Relaxed structures: I4/mmm TiAl3(112) on Pnma Ni2Si(001)

2 cells of TiAl3(112) on 3 of Ni2Si(001), with [11-1] along [100]; the film is strained by +2.8% and −2.8% in the plane and +0.4% along its normal. The learned potential PET-MAD placed the film on the substrate, for up to three pairs of terminations. DFT then relaxed up to 6 Å on each side of the interface, with the rest of the substrate held and the rest of the film rigid, and the same atoms of each slab alone.

The interface (36 Al, 48 Ni, 24 Si and 12 Ti atoms), relaxed in r2SCAN+rVV10:
120
Lattice="0 4.9128 0 -11.094 0 0 0 0 40.32" pbc="T T F"
Ni -10.169 1.605 7.08
Ni -6.471 1.605 7.08
Ni -2.773 1.605 7.08
Si -10.169 3.96 7.289
Si -6.471 3.96 7.289
Si -2.773 3.96 7.289
Ni -8.322 0.251 8.018
Ni -4.624 0.251 8.018
Ni -0.926 0.251 8.018
Ni -8.321 2.745 8.382
Ni -4.623 2.745 8.382
Ni -0.925 2.745 8.382
Si -10.168 1.534 9.248
Si -6.47 1.534 9.248
Si -2.772 1.534 9.248
Ni -10.17 4.099 9.588
Ni -6.472 4.099 9.588
Ni -2.774 4.099 9.588
Ni -8.319 0.856 10.42
Ni -4.621 0.856 10.42
Ni -0.923 0.856 10.42
Si -8.319 3.449 10.751
Si -4.621 3.449 10.751
Si -0.923 3.449 10.751
Ni -10.169 2.253 11.473
Ni -6.471 2.253 11.473
Ni -2.773 2.253 11.473
Ni -10.169 4.702 12.035
Ni -6.471 4.702 12.035
Ni -2.773 4.702 12.035
Si -8.32 1.026 12.682
Si -4.622 1.026 12.682
Si -0.924 1.026 12.682
Ni -8.32 3.296 13.062
Ni -4.622 3.296 13.062
Ni -0.924 3.296 13.062
Ni -10.169 1.616 13.899
Ni -6.471 1.616 13.899
Ni -2.773 1.616 13.899
Si -10.169 3.886 14.279
Si -6.471 3.886 14.279
Si -2.773 3.886 14.279
Ni -8.315 0.218 14.928
Ni -4.632 0.217 14.926
Ni -0.923 0.203 14.902
Ni -0.915 2.646 15.507
Ni -8.296 2.675 15.542
Ni -4.648 2.672 15.546
Si -10.144 1.425 16.177
Si -2.793 1.417 16.177
Si -6.472 1.452 16.216
Ni -10.148 4.062 16.542
Ni -2.789 4.051 16.522
Ni -6.473 4.093 16.632
Ni -8.294 0.839 17.427
Ni -4.648 0.836 17.425
Ni -0.916 0.83 17.35
Si -0.918 3.437 17.702
Si -8.308 3.451 17.796
Si -4.639 3.456 17.801
Ni -10.178 2.183 18.43
Ni -2.76 2.181 18.401
Ni -6.492 2.232 18.606
Ni -2.717 4.623 18.901
Ni -10.217 4.683 18.942
Ni -6.435 4.736 19.423
Si -4.408 0.923 19.721
Si -8.421 0.977 19.719
Si -0.983 0.962 19.659
Ni -0.898 3.272 19.945
Ni -4.48 3.208 20.036
Ni -8.528 3.269 20.041
Al -6.51 2.158 21.236
Al -10.622 4.443 21.533
Ti -2.442 4.544 21.61
Al -5.228 4.51 21.843
Al -1.047 2.039 21.944
Al -9.285 2.05 21.936
Ti -7.911 4.619 21.91
Al -3.752 2.062 21.96
Ti -10.69 1.031 24.026
Al -2.395 1.01 24.104
Ti -5.193 1.058 24.086
Al -9.342 3.527 24.128
Al -6.567 3.49 24.056
Al -3.803 3.513 24.131
Al -0.991 3.513 24.109
Al -7.937 1.061 24.159
Al -9.316 0.023 26.394
Al -6.552 0.022 26.395
Al -3.769 0.023 26.394
Al -1.005 0.022 26.395
Al -10.713 2.478 26.391
Ti -7.936 2.48 26.392
Al -5.166 2.478 26.391
Ti -2.389 2.48 26.392
Al -9.326 1.422 28.685
Al -6.542 1.423 28.683
Al -3.779 1.422 28.685
Al -0.995 1.423 28.683
Ti -10.71 3.879 28.681
Al -7.939 3.878 28.68
Ti -5.163 3.879 28.681
Al -2.393 3.878 28.68
Al -10.707 0.388 30.935
Al -5.161 0.388 30.935
Ti -7.933 0.401 30.975
Ti -2.386 0.401 30.975
Al -9.314 2.852 30.974
Al -6.553 2.852 30.973
Al -3.767 2.852 30.974
Al -1.006 2.852 30.973
Ti -10.707 1.809 33.209
Ti -5.16 1.809 33.209
Al -9.356 4.327 33.247
Al -6.509 4.325 33.243
Al -3.81 4.327 33.247
Al -0.962 4.325 33.243
Al -7.93 1.958 33.308
Al -2.383 1.958 33.308

The strained slab of I4/mmm TiAl3(112) alone (36 Al and 12 Ti atoms), relaxed in r2SCAN+rVV10:
48
Lattice="0 4.9128 0 -11.094 0 0 0 0 25.6" pbc="T T F"
Al -10.69 4.424 6.984
Al -5.143 4.424 6.983
Al -9.256 2.064 7.078
Al -6.576 2.064 7.077
Al -3.709 2.064 7.078
Al -1.029 2.064 7.077
Ti -7.916 4.563 7.134
Ti -2.369 4.563 7.134
Ti -10.69 1.054 9.331
Ti -5.144 1.054 9.331
Al -9.306 3.516 9.348
Al -6.529 3.515 9.348
Al -3.759 3.515 9.348
Al -0.982 3.516 9.348
Al -7.917 1.074 9.39
Al -2.37 1.074 9.39
Al -9.298 0.029 11.656
Al -6.535 0.028 11.658
Al -3.751 0.029 11.656
Al -0.988 0.028 11.658
Al -10.696 2.483 11.653
Ti -7.919 2.485 11.655
Al -5.149 2.483 11.653
Ti -2.372 2.485 11.655
Al -9.309 1.427 13.947
Al -6.525 1.429 13.946
Al -3.762 1.427 13.947
Al -0.978 1.429 13.946
Ti -10.693 3.885 13.944
Al -7.922 3.883 13.943
Ti -5.146 3.885 13.944
Al -2.375 3.883 13.943
Al -10.69 0.393 16.198
Ti -7.916 0.406 16.238
Al -5.143 0.393 16.198
Ti -2.369 0.406 16.238
Al -9.297 2.858 16.237
Al -6.536 2.858 16.235
Al -3.75 2.858 16.237
Al -0.989 2.858 16.235
Ti -10.69 1.815 18.472
Ti -5.143 1.815 18.472
Al -9.339 4.333 18.51
Al -6.492 4.331 18.506
Al -3.792 4.333 18.51
Al -0.945 4.331 18.506
Al -7.913 1.963 18.571
Al -2.366 1.963 18.571

The interface (36 Al, 48 Ni, 24 Si and 12 Ti atoms), relaxed in r2SCAN+rVV10:
120
Lattice="0 4.9128 0 -11.094 0 0 0 0 40.32" pbc="T T F"
Ni -10.171 4.707 7.051
Ni -6.473 4.707 7.051
Ni -2.775 4.707 7.051
Si -8.322 0.964 7.534
Si -4.623 0.964 7.534
Si -0.926 0.964 7.534
Ni -8.323 3.278 7.913
Ni -4.625 3.278 7.913
Ni -0.927 3.278 7.913
Ni -10.171 1.688 8.708
Ni -6.473 1.688 8.708
Ni -2.775 1.688 8.708
Si -10.17 3.917 9.133
Si -6.472 3.917 9.133
Si -2.774 3.917 9.133
Ni -8.323 0.258 9.822
Ni -4.625 0.258 9.822
Ni -0.927 0.258 9.822
Ni -8.322 2.707 10.375
Ni -4.624 2.707 10.375
Ni -0.926 2.707 10.375
Si -10.17 1.476 11.013
Si -6.472 1.476 11.013
Si -2.774 1.476 11.013
Ni -10.171 4.104 11.406
Ni -6.473 4.104 11.406
Ni -2.775 4.104 11.406
Ni -8.32 0.84 12.239
Ni -4.622 0.84 12.239
Ni -0.924 0.84 12.239
Si -8.32 3.483 12.62
Si -4.622 3.483 12.62
Si -0.924 3.483 12.62
Ni -10.169 2.246 13.266
Ni -6.471 2.246 13.266
Ni -2.773 2.246 13.266
Ni -10.169 4.702 13.874
Ni -6.471 4.702 13.874
Ni -2.773 4.702 13.874
Si -8.32 1.026 14.521
Si -4.622 1.026 14.521
Si -0.924 1.026 14.521
Ni -8.321 3.301 14.901
Ni -4.621 3.301 14.901
Ni -0.924 3.302 14.898
Ni -6.471 1.638 15.711
Ni -10.175 1.628 15.752
Ni -2.768 1.628 15.752
Si -10.176 3.909 16.102
Si -6.471 3.894 16.125
Si -2.766 3.909 16.102
Ni -8.311 0.231 16.759
Ni -4.631 0.231 16.758
Ni -0.924 0.249 16.833
Ni -8.316 2.679 17.375
Ni -4.625 2.679 17.376
Ni -0.923 2.694 17.361
Si -6.471 1.386 17.94
Si -10.194 1.467 18.048
Si -2.746 1.467 18.048
Ni -10.126 4.17 18.347
Ni -2.815 4.17 18.347
Ni -6.47 4.123 18.409
Ni -8.35 0.829 19.296
Ni -4.591 0.829 19.295
Ni -0.923 0.955 19.541
Si -0.923 3.572 19.451
Si -8.236 3.475 19.608
Si -4.704 3.477 19.609
Ni -6.469 2.132 20.059
Ni -10.121 2.494 20.128
Ni -2.819 2.494 20.128
Ti -6.47 4.217 21.607
Al -8.024 1.592 21.733
Al -4.914 1.591 21.733
Ti -0.922 3.922 21.921
Al -9.29 3.985 21.861
Al -3.649 3.983 21.863
Al -10.729 1.413 22.01
Al -2.209 1.412 22.01
Ti -9.23 0.516 24.104
Al -6.469 0.549 24.063
Ti -3.708 0.516 24.104
Al -7.849 3.001 24.069
Al -5.09 3 24.069
Al -0.922 0.444 24.212
Al -10.62 2.946 24.172
Al -2.318 2.945 24.172
Al -9.246 1.937 26.409
Ti -6.469 1.938 26.411
Al -3.699 1.937 26.409
Ti -0.922 1.938 26.411
Al -10.632 4.394 26.414
Al -7.849 4.395 26.412
Al -5.085 4.394 26.414
Al -2.302 4.395 26.412
Al -10.622 0.882 28.701
Al -7.859 0.881 28.703
Al -5.075 0.882 28.701
Al -2.312 0.881 28.703
Ti -9.243 3.338 28.7
Al -6.472 3.336 28.698
Ti -3.696 3.338 28.7
Al -0.925 3.336 28.698
Al -10.633 2.311 30.991
Al -7.847 2.311 30.992
Al -5.086 2.311 30.991
Al -2.3 2.311 30.992
Al -9.24 4.759 30.953
Ti -6.466 4.772 30.994
Al -3.693 4.759 30.953
Ti -0.919 4.772 30.994
Ti -9.24 1.268 33.228
Ti -3.693 1.268 33.228
Al -6.463 1.416 33.327
Al -0.916 1.416 33.327
Al -10.589 3.784 33.262
Al -7.889 3.786 33.265
Al -5.042 3.784 33.262
Al -2.342 3.786 33.265

The interface (36 Al, 48 Ni, 24 Si and 12 Ti atoms), relaxed in r2SCAN+rVV10:
120
Lattice="0 4.9128 0 -11.094 0 0 0 0 40.32" pbc="T T F"
Ni -8.32 0.114 7.047
Ni -4.622 0.114 7.047
Ni -0.924 0.114 7.047
Ni -8.321 2.608 7.506
Ni -4.623 2.608 7.506
Ni -0.925 2.608 7.506
Si -10.17 1.34 7.821
Si -6.472 1.34 7.821
Si -2.774 1.34 7.821
Ni -10.169 4.005 8.366
Ni -6.471 4.005 8.366
Ni -2.774 4.005 8.366
Ni -8.321 0.775 9.3
Ni -4.623 0.775 9.3
Ni -0.925 0.775 9.3
Si -8.319 3.423 9.612
Si -4.622 3.423 9.612
Si -0.923 3.423 9.612
Ni -10.169 2.183 10.263
Ni -6.471 2.183 10.263
Ni -2.773 2.183 10.263
Ni -10.171 4.636 10.851
Ni -6.473 4.636 10.851
Ni -2.775 4.636 10.851
Si -8.32 0.968 11.529
Si -4.622 0.968 11.529
Si -0.924 0.968 11.529
Ni -8.321 3.257 11.893
Ni -4.623 3.257 11.893
Ni -0.925 3.257 11.893
Ni -10.169 1.616 12.723
Ni -6.471 1.616 12.723
Ni -2.773 1.616 12.723
Si -10.169 3.886 13.103
Si -6.471 3.886 13.103
Si -2.773 3.886 13.103
Ni -8.32 0.21 13.75
Ni -4.622 0.21 13.75
Ni -0.924 0.21 13.75
Ni -8.32 2.667 14.357
Ni -4.622 2.667 14.357
Ni -0.924 2.667 14.357
Si -10.176 1.421 15
Si -6.457 1.437 15.013
Si -2.781 1.449 15.023
Ni -10.167 4.076 15.357
Ni -6.439 4.069 15.389
Ni -2.809 4.079 15.397
Ni -8.302 0.839 16.201
Ni -4.618 0.848 16.243
Ni -0.948 0.85 16.24
Si -0.944 3.473 16.545
Si -8.301 3.482 16.57
Si -4.619 3.464 16.718
Ni -10.147 2.238 17.192
Ni -6.471 2.241 17.291
Ni -2.789 2.222 17.328
Ni -10.161 4.726 17.743
Ni -6.421 4.702 17.84
Ni -2.828 4.687 17.869
Si -8.308 0.928 18.483
Si -4.646 1.088 18.53
Si -0.939 0.858 18.565
Ni -0.853 3.087 18.762
Ni -8.368 3.199 18.854
Ni -4.553 3.291 19.216
Ni -10.132 1.527 19.729
Si -10.248 4.002 19.841
Ni -2.818 1.405 19.928
Ni -6.533 1.508 19.856
Si -6.586 4.024 19.927
Si -2.473 3.919 19.962
Al -8.721 2.724 21.497
Al -4.638 0.285 21.579
Ti -0.567 2.855 21.712
Al -10.252 0.392 21.924
Al -7.364 0.354 21.96
Al -1.847 0.354 21.968
Al -3.323 2.642 21.965
Ti -6.005 2.811 21.974
Ti -8.806 4.21 24.045
Al -4.675 1.732 24.144
Al -10.187 1.791 24.135
Ti -3.282 4.215 24.134
Al -0.489 4.203 24.134
Al -7.451 1.781 24.169
Al -1.894 1.774 24.176
Al -6.041 4.233 24.178
Al -8.816 0.732 26.428
Ti -6.04 0.733 26.43
Al -3.269 0.732 26.428
Ti -0.493 0.733 26.43
Al -10.203 3.189 26.433
Al -7.419 3.19 26.431
Al -4.656 3.189 26.433
Al -1.872 3.19 26.431
Ti -8.813 2.133 28.719
Al -6.043 2.131 28.718
Ti -3.266 2.133 28.719
Al -0.496 2.131 28.718
Al -10.192 4.59 28.72
Al -7.429 4.588 28.722
Al -4.645 4.59 28.72
Al -1.882 4.588 28.722
Al -10.204 1.106 31.01
Al -7.417 1.106 31.012
Al -4.657 1.106 31.01
Al -1.87 1.106 31.012
Al -8.811 3.554 30.972
Ti -6.037 3.567 31.013
Al -3.264 3.554 30.972
Ti -0.49 3.567 31.013
Ti -8.81 0.063 33.247
Ti -3.263 0.063 33.247
Al -6.034 0.211 33.346
Al -0.487 0.211 33.346
Al -10.16 2.579 33.281
Al -7.46 2.581 33.284
Al -4.613 2.579 33.281
Al -1.913 2.581 33.284
